Relaxed structures: amorphous Si71P15Zr14 oxide

A learned potential made each cell by melting and quenching, and DFT then relaxed it at 0 K.

A cell of the glass, with its volume free (O66P4Si23Zr5), relaxed in r2SCAN+rVV10:
98
Lattice="11.2254 0 0 0 11.2254 0 0 0 11.2254" pbc="T T T"
O 2.064 1.286 0.022
Si 7.256 11.011 0.057
O 10.679 1.103 0.155
O 0.284 5.533 0.18
Si 0.655 8.915 0.23
O 4.194 4.778 0.432
Si 7.177 8.174 0.493
Zr 3.757 0.129 0.555
O 5.819 11.031 0.713
O 8.568 7.312 0.838
O 10.988 9.912 1.126
O 8.519 11.195 1.072
O 1.214 7.655 1.207
Si 10.112 0.084 1.278
P 0.89 6.164 1.462
O 3.972 1.47 1.888
O 2.148 5.445 1.863
O 6.383 8.562 1.866
O 3.254 9.928 1.945
Si 3.788 5.013 1.962
O 10.98 5.995 2.433
O 4.678 6.171 2.572
O 10.227 0.457 2.841
O 3.817 3.743 2.925
Zr 9.447 7.254 3.015
Si 3.78 2.179 3.282
P 6.726 9.061 3.298
O 8.241 8.872 3.408
O 6.362 10.551 3.415
Si 2.99 9.677 3.499
O 10.83 8.204 3.855
O 1.47 10.077 3.911
O 2.387 1.768 4.023
O 3.143 8.149 3.965
O 5.056 1.686 4.194
O 5.997 8.227 4.305
Si 10.074 0.49 4.447
O 8.763 5.96 4.424
Si 5.353 0.13 4.507
Zr 4.421 6.77 4.458
O 3.976 10.55 4.475
O 2.878 5.462 4.746
Si 0.414 9.265 4.815
O 11.007 1.756 4.854
O 8.533 0.531 4.982
O 5.835 4.964 5.081
O 10.553 10.378 5.228
Si 1.35 1.855 5.269
O 6.149 0.014 5.895
O 1.604 3.312 5.912
Si 2.569 4.587 6.042
P 8.88 6.009 5.951
O 0.967 8.473 6.096
Si 7.726 11.082 6.23
O 1.536 0.675 6.374
O 10.23 6.512 6.352
P 5.269 5.068 6.467
O 7.764 6.944 6.466
O 8.621 4.639 6.628
O 4.751 6.506 6.591
O 7.91 9.499 6.588
O 4.042 4.107 6.686
O 1.838 5.534 7.117
Zr 0.729 7.037 7.432
Si 7.716 8.215 7.532
O 8.143 0.64 7.562
O 6.24 4.666 7.609
Si 1.984 0.615 7.927
O 3.125 1.763 7.991
O 5.839 1.77 8.12
Si 7.789 4.448 8.076
O 6.322 8.033 8.322
O 2.583 10.362 8.26
O 8.982 8.042 8.539
Si 7.347 1.533 8.635
O 8.067 2.989 8.648
O 1.884 7.861 8.787
Si 4.435 1.89 8.931
O 0.762 0.921 8.968
O 11.02 5.688 9.038
O 8.206 5.513 9.195
O 4.584 6.077 9.337
Si 2.677 9.139 9.298
O 4.441 3.397 9.538
Si 5.302 7.52 9.486
O 4.205 8.712 9.674
O 2.311 4.977 9.842
O 4.384 0.675 9.945
Si 0.748 4.746 9.994
Zr 9.484 6.848 10.011
O 7.468 0.832 10.069
Si 3.907 4.798 10.073
O 0.384 3.205 10.157
O 10.904 8.179 10.428
Si 0.723 1.605 10.469
O 1.958 9.601 10.734
O 6.187 7.278 10.839
O 7.553 9.444 10.799

A cell of the glass, with its volume free (O69P6Si23Zr4), relaxed in r2SCAN+rVV10:
102
Lattice="11.1773 0 0 0 11.1773 0 0 0 11.1773" pbc="T T T"
O 0.838 9.084 0.22
Si 1.651 7.653 0.254
P 4.292 6.957 0.434
O 3.477 2.322 0.984
O 0.937 2.086 1.083
O 8.371 2.708 1.213
O 6.203 1.23 1.323
O 7.8 7.523 1.25
O 1.577 6.729 1.568
P 2.314 1.885 1.74
Zr 10.178 1.999 1.737
O 4.331 7.19 1.949
O 10.373 0.088 2.116
O 2.42 0.292 2.105
Si 7.214 2.257 2.268
O 4.628 10.215 2.315
Si 7.424 7.429 2.868
O 6.32 3.299 2.976
O 6.966 5.927 3.145
P 3.563 10.929 3.084
O 2.153 2.414 3.222
O 10.482 3.106 3.239
Si 1.378 6.298 3.181
O 10.955 6.55 3.246
O 8.138 1.392 3.326
O 6.336 8.51 3.357
O 11.107 9.037 3.434
Si 10.587 10.536 3.537
Zr 4.396 8.287 3.637
O 1.339 4.742 3.711
O 8.743 7.773 3.729
O 4.101 0.999 3.887
Si 10.293 7.762 4.027
O 2.979 9.895 4.034
O 4.133 3.812 4.199
O 2.367 7.073 4.203
O 9.132 10.434 4.3
Si 3.38 2.443 4.355
Si 0.134 3.886 4.388
Zr 5.95 4.747 4.372
O 0.392 0.273 4.457
Si 8.431 0.636 4.742
O 4.794 6.581 4.651
O 10.267 4.811 5.202
O 7.641 4.119 5.389
O 0.54 2.728 5.474
O 7.072 0.527 5.589
O 10.559 7.661 5.63
Si 0.017 1.212 5.721
O 9.549 1.325 5.718
O 2.951 2.248 5.925
Si 8.968 4.55 6.13
Zr 3.405 6.374 6.168
O 4.254 8.659 6.26
O 5.712 2.679 6.44
O 5.047 5.084 6.425
O 2.269 4.762 6.654
Si 6.447 1.316 6.838
O 8.708 6.008 6.822
Si 9.758 7.206 6.935
O 0.622 0.504 7.064
Si 2.585 3.27 7.186
O 9.469 3.504 7.298
Si 5.278 3.898 7.459
O 8.995 8.496 7.5
O 5.442 0.309 7.564
O 1.942 7.426 7.582
P 4.844 8.388 7.631
O 6.4 8.479 7.567
O 7.504 1.785 7.959
O 4.427 7.008 8.046
O 3.92 3.378 8.144
O 10.803 6.731 8.125
O 1.529 2.542 8.223
Si 1.489 0.925 8.389
Si 8.837 2.575 8.423
O 3.035 0.43 8.508
Si 7.737 8.706 8.457
O 6.356 4.364 8.558
P 0.884 7.484 8.607
O 4.467 9.447 8.748
O 7.805 10.288 8.784
Si 4.506 11.087 8.78
O 0.445 8.97 8.852
O 9.649 1.266 9.004
Si 8.772 0.049 9.655
O 0.889 0.196 9.731
O 8.511 3.512 9.706
O 7.822 7.764 9.764
Si 7.027 4.094 9.993
O 1.151 6.89 10.025
O 5.204 0.476 10.221
Si 0.237 9.96 10.166
O 9.839 10.282 10.427
O 6.156 2.779 10.563
O 7.67 0.737 10.659
O 7.135 5.421 10.881
P 6.267 1.308 10.981
O 5.593 7.605 11.008
Si 7.124 7.045 11.052
O 3.205 8.022 11.131
O 4.048 5.593 11.155

A cell of the glass, with its volume free (O66P4Si23Zr5), relaxed in r2SCAN+rVV10:
98
Lattice="11.3208 0 0 0 11.3208 0 0 0 11.3208" pbc="T T T"
O 6.969 6.803 0.057
O 11.196 10.079 0.14
O 9.768 5.787 0.258
O 6.197 10.563 0.822
O 0.151 7.231 1.201
Zr 1.898 3.57 1.319
O 2.621 8.945 1.447
O 8.756 11.016 1.442
O 0.897 1.948 1.536
P 10.665 5.989 1.509
Si 6.698 7.396 1.537
Zr 10.529 0.683 1.642
O 5.124 7.733 1.58
O 7.691 8.633 1.77
Zr 0.734 9.064 1.894
Si 7.402 10.26 1.897
O 0.14 4.805 1.956
Si 3.913 8.5 2.331
O 2.986 4.679 2.619
O 9.667 6.385 2.634
O 9.491 1.937 2.749
O 7.024 6.247 2.658
O 0.096 10.694 2.754
O 4.473 9.853 2.947
O 3.358 7.356 3.334
Si 8.36 5.78 3.414
O 6.867 10.497 3.391
O 8.468 4.204 3.526
Si 3.259 5.788 3.727
O 0.726 8.063 3.867
Si 8.797 2.675 3.973
Si 5.431 10.091 4.276
O 7.42 2.079 4.567
O 4.568 5.517 4.629
O 1.824 5.865 4.628
O 5.991 8.584 4.842
O 8.359 6.462 4.898
O 5.541 0.278 5.049
P 0.914 7.073 4.974
O 9.846 2.641 5.197
O 3.923 9.928 5.283
O 10.892 6.454 5.391
Si 6.477 1.412 5.674
Zr 5.612 6.854 5.659
Si 9.425 6.272 6.132
O 1.528 7.685 6.266
O 5.522 2.557 6.366
O 0.488 3.788 6.368
Si 10.264 3.358 6.551
O 3.055 3.239 6.654
O 9.422 4.756 6.703
Si 4.067 10.52 6.737
O 7.245 0.736 6.948
O 6.813 5.799 6.912
O 4.083 7.163 6.871
O 3.81 0.745 7.215
O 9.29 7.43 7.224
Si 4.211 2.298 7.264
Si 1.773 3.939 7.312
Si 2.584 6.989 7.367
O 5.491 10.024 7.376
O 8.227 9.793 7.534
O 2.09 5.489 7.623
O 2.818 9.819 7.587
O 10.054 2.294 7.767
Si 6.915 10.717 7.808
Si 8.668 8.454 8.328
Si 6.946 5.255 8.405
O 6.991 3.639 8.577
O 1.392 3.158 8.675
O 2.364 7.763 8.803
O 4.336 2.769 8.865
P 2.317 9.32 8.942
O 7.285 7.993 8.985
O 0.82 9.641 8.991
Si 9.862 1.5 9.166
O 8.334 5.75 9.163
O 10.216 11.266 9.2
O 5.74 5.905 9.291
O 10.498 4.528 9.41
O 6.633 10.977 9.373
O 9.772 8.734 9.497
O 8.332 1.63 9.657
Si 0.378 3.532 9.868
Si 10.8 9.927 9.892
Si 7.363 2.871 9.959
Si 6.235 7.289 10.007
O 3.037 9.877 10.104
O 5.124 8.389 10.242
O 10.881 2.158 10.29
Si 9.213 5.003 10.273
P 4.447 2.324 10.366
O 4.127 0.861 10.452
Zr 5.162 10.368 10.539
O 5.971 2.513 10.723
O 8.265 3.842 10.903
O 1.199 4.301 10.973
O 3.614 3.13 11.319

A cell of the glass, with its volume free (O69P6Si23Zr4), relaxed in r2SCAN+rVV10:
102
Lattice="11.3596 0 0 0 11.3596 0 0 0 11.3596" pbc="T T T"
O 10.67 9.912 0.015
O 8.019 9.425 0.214
O 0.659 2.083 0.503
O 4.032 5.154 0.568
Si 0.77 10.204 0.617
Si 8.462 3.458 0.706
O 9.778 7.566 0.748
O 8.893 5.015 0.815
Si 8.516 6.556 0.932
Si 9.497 9.182 0.888
O 2.972 1.027 1.213
O 1.327 8.857 1.292
Si 2.249 7.561 1.379
O 3.79 7.96 1.634
Si 1.449 1.365 1.719
O 0.651 11.263 1.906
O 8.287 2.903 2.197
O 7.938 6.997 2.375
O 9.611 9.731 2.395
O 1.712 6.747 2.747
O 1.59 2.047 3.148
Si 4.456 8.229 3.063
O 4.988 9.733 3.089
O 10.169 1.564 3.379
O 5.548 7.117 3.442
Si 9.041 2.695 3.615
Si 7.131 7.005 3.737
Zr 10.345 10.992 3.775
O 6.508 0.256 4.105
O 9.589 4.099 4.198
P 2.253 6.86 4.218
O 3.214 8.087 4.172
O 3.261 5.647 4.313
Si 5.186 10.757 4.327
O 4.316 3.347 4.549
O 3.901 0.292 4.576
O 7.539 5.727 4.595
O 7.451 8.389 4.616
O 7.972 2.247 4.745
Zr 2.715 1.89 4.767
O 0.366 10.478 5.101
O 8.87 11.138 5.058
Si 7.599 0.761 5.209
Si 8.921 5.136 5.246
P 3.554 4.427 5.295
O 1.257 6.914 5.294
O 2.22 3.804 5.637
O 10.003 6.224 5.627
O 5.541 9.722 5.608
P 6.7 8.751 5.936
O 1.687 1.087 6.21
Si 1.137 10.951 6.45
O 4.366 4.975 6.463
O 8.315 4.437 6.626
O 6.187 7.509 6.566
O 6.892 0.744 6.661
O 7.679 9.491 6.828
O 2.347 9.951 6.815
Zr 11.181 6.744 7.196
O 3.683 7.666 7.162
O 10.048 8.425 7.347
O 9.871 1.574 7.492
O 4.628 1.558 7.707
Zr 4.938 6.335 7.816
Si 2.595 8.682 7.807
O 0.173 11.004 7.79
O 0.871 5.198 7.938
Si 6.017 0.728 7.993
Si 8.857 9.223 7.97
P 8.214 5.021 8.068
O 1.222 7.933 8.094
P 10.309 0.457 8.322
O 2.734 3.347 8.253
O 6.897 5.772 8.257
O 9.47 5.778 8.388
O 5.61 10.608 8.511
O 9.21 10.713 8.534
Si 3.953 2.503 8.852
Si 1.455 4.115 8.926
O 7.989 3.76 8.96
O 8.109 8.436 9.144
O 3.379 9.264 9.135
O 6.797 1.457 9.226
O 5.202 3.471 9.359
O 0.28 3.163 9.475
O 3.92 6.153 9.562
Si 6.74 3.001 9.721
Si 4.776 9.833 9.676
O 10.704 0.818 9.806
O 3.316 1.58 10.019
O 5.741 8.649 10.211
O 2.115 4.638 10.34
Si 7.304 8.385 10.526
Si 11.002 2.227 10.599
P 3.196 5.64 10.835
O 4.447 10.8 10.942
O 1.781 10.868 10.902
Si 3.156 0.394 11.092
O 9.612 2.715 11.223
O 7.4 6.901 11.164
O 7.058 3.211 11.283
O 2.204 6.805 11.322

A cell of the glass, with its volume free (O66P4Si23Zr5), relaxed in r2SCAN+rVV10:
98
Lattice="11.1036 0 0 0 11.1036 0 0 0 11.1036" pbc="T T T"
O 3.519 8.308 0.039
O 2.119 1.553 0.071
Si 9.237 1.848 0.161
Zr 1.549 9.074 0.224
O 5.088 3.08 0.254
Zr 8.868 5.114 0.531
O 4.558 5.733 0.5
O 8.96 7.061 0.537
O 10.703 9.104 0.731
O 6.987 4.723 1.013
Si 5.415 4.462 1.075
Si 9.376 8.429 1.295
O 8.077 9.364 1.443
O 9.047 2.728 1.532
Si 2.364 0.906 1.567
O 2.046 10.44 1.581
O 3.919 1.169 1.939
O 1.372 1.727 2.554
O 5.065 4.192 2.635
O 9.716 5.301 2.553
O 9.643 7.961 2.875
O 6.087 10.94 2.863
O 3.209 5.841 3.145
Si 4.738 0.613 3.219
O 0.792 6.638 3.183
O 6.851 7.424 3.303
Zr 7.319 9.427 3.282
Si 10.313 6.585 3.368
O 2.737 8.401 3.42
Zr 9.042 3.51 3.482
Si 2.226 6.906 3.819
Si 4.331 4.939 3.852
O 9.023 10.432 3.914
Si 0.837 1.984 4.047
O 3.742 10.702 3.983
O 10.94 3.256 4.073
O 7.644 4.819 4.111
O 4.834 1.782 4.339
Si 6.873 6.234 4.395
O 10.985 0.702 4.501
O 8.679 1.739 4.485
Si 3.125 9.409 4.607
P 9.478 0.474 4.765
O 5.309 5.882 4.779
O 3.642 3.957 4.899
O 2.113 1.919 5.033
O 10.014 6.479 4.958
Si 3.649 2.405 5.274
O 2.353 6.913 5.426
O 6.816 9.593 5.357
O 4.317 8.779 5.644
O 1.924 9.793 5.596
O 7.523 6.912 5.738
Si 9.075 7.095 6.103
O 9.364 0.121 6.269
Si 5.651 9.492 6.396
O 9.46 8.605 6.538
O 4.023 2.077 6.81
Zr 3.583 7.108 6.96
O 5.273 10.877 7.118
O 3.186 5.197 7.208
Si 1.858 9.85 7.226
Si 9.852 10.006 7.26
O 9.285 6.108 7.384
O 0.308 10.054 7.531
O 8.383 3.316 7.591
O 5.744 8.344 7.646
Si 4.156 0.776 7.761
O 2.422 8.445 7.831
O 2.792 11.032 7.792
O 7.483 1.2 8.671
O 9.164 10.308 8.683
P 7.754 2.748 8.764
Si 2.954 5.019 8.781
P 9.033 6.501 8.844
O 8.113 7.763 8.804
O 0.956 1.838 8.917
O 6.331 3.318 9.096
Si 6.605 8.366 9.088
O 4.613 1.304 9.237
O 1.424 5.181 9.19
O 3.757 6.425 9.223
O 3.68 3.729 9.339
O 10.433 6.863 9.356
Si 7.971 10.996 9.524
O 8.334 5.43 9.602
O 6.791 9.896 9.559
Si 4.908 2.809 9.78
O 8.605 2.899 10.129
O 1.136 10.667 10.097
P 0.973 1.106 10.176
O 5.862 7.491 10.176
Si 0.466 5.939 10.257
Si 4.355 7.045 10.659
O 8.379 0.49 10.976
O 10.747 4.8 11.016
O 10.775 1.41 11.06
O 1.233 7.036 11.094

A cell of the glass, with its volume free (O69P6Si23Zr4), relaxed in r2SCAN+rVV10:
102
Lattice="11.3699 0 0 0 11.3699 0 0 0 11.3699" pbc="T T T"
O 1.091 11.27 0.146
Si 4.726 2.653 0.22
O 6.314 2.87 0.336
O 8.968 8.134 0.289
O 1.543 4.122 0.442
O 5.073 7.244 0.424
Si 5.365 11.155 0.456
O 10.659 2.946 0.615
Si 2.926 4.945 0.586
O 6.889 0.292 0.658
O 4.412 1.11 0.686
Si 7.453 1.802 0.768
O 4.006 3.828 1.064
O 0.063 9.26 1.31
Si 0.618 3.253 1.433
O 5.197 9.876 1.384
O 2.674 6.056 1.707
P 8.6 7.934 1.721
O 7.366 7.148 1.995
O 1.436 1.969 2.06
Zr 5.384 8.025 2.192
O 7.852 2.149 2.294
O 9.879 7.346 2.412
O 8.455 9.324 2.473
Si 11.145 8.371 2.631
O 0.069 4.068 2.732
O 3.527 8.238 2.943
Si 2.506 7.006 2.979
O 0.983 7.459 3.072
O 5.119 6.054 3.341
Si 1.671 1.409 3.563
Si 8.347 1.647 3.75
O 8.003 0.036 3.789
O 9.942 2.034 3.784
O 0.888 0.012 3.877
O 3.22 1.092 3.923
O 10.768 9.304 3.895
Si 7.792 9.822 3.908
O 6.428 8.932 4.031
Si 11.002 3.241 4.059
O 2.807 6.122 4.334
O 1.008 2.504 4.571
P 4.332 5.876 4.613
Si 0.083 10.402 4.826
O 7.677 2.288 5.052
O 10.429 4.34 5.079
O 4.27 4.403 5.137
O 5.056 10.729 5.131
Si 4.011 0.533 5.224
O 8.467 9.458 5.407
O 4.817 6.825 5.679
O 10.31 11.071 5.78
O 4.776 1.828 5.851
O 1.023 9.643 5.941
Zr 5.38 8.834 5.995
O 3.308 8.834 6.234
O 2.778 11.338 6.263
Si 4.614 3.394 6.367
P 9.089 10.391 6.516
Si 10.775 4.642 6.608
P 2.358 9.903 6.664
O 8.129 0.108 6.861
O 0.276 5.991 6.87
Zr 7.146 2.015 6.982
O 6.035 3.707 6.963
O 6.68 7.891 7.118
O 0.232 3.348 7.172
O 3.489 3.262 7.52
O 9.469 4.932 7.493
O 9.557 9.58 7.698
O 5.05 10.11 7.825
O 2.085 9.843 8.186
O 8.108 3.002 8.326
O 6.149 0.929 8.473
Si 0.368 6.305 8.474
Si 6.706 7.182 8.576
O 1.653 7.281 8.601
O 3.724 0.733 8.666
Si 8.463 4.538 8.7
O 7.359 5.702 8.694
Si 0.52 3.289 8.77
P 5.07 11.283 8.764
Si 3.354 2.338 8.854
O 5.187 6.998 9.119
O 10.463 7.091 9.096
O 1.801 2.423 9.198
O 0.613 4.868 9.221
O 10.672 2.478 9.437
Si 1.997 8.647 9.351
O 7.57 8.237 9.454
Zr 9.44 8.671 9.673
O 4.279 2.872 10.044
O 9.119 4.398 10.204
O 3.32 8.422 10.208
O 5.172 10.756 10.216
O 0.742 9.026 10.314
Si 4.26 7.082 10.43
O 3.338 5.732 10.594
Si 9.747 2.951 10.666
O 10.163 10.319 10.767
O 8.613 1.886 11.04
P 0.197 10.137 11.356
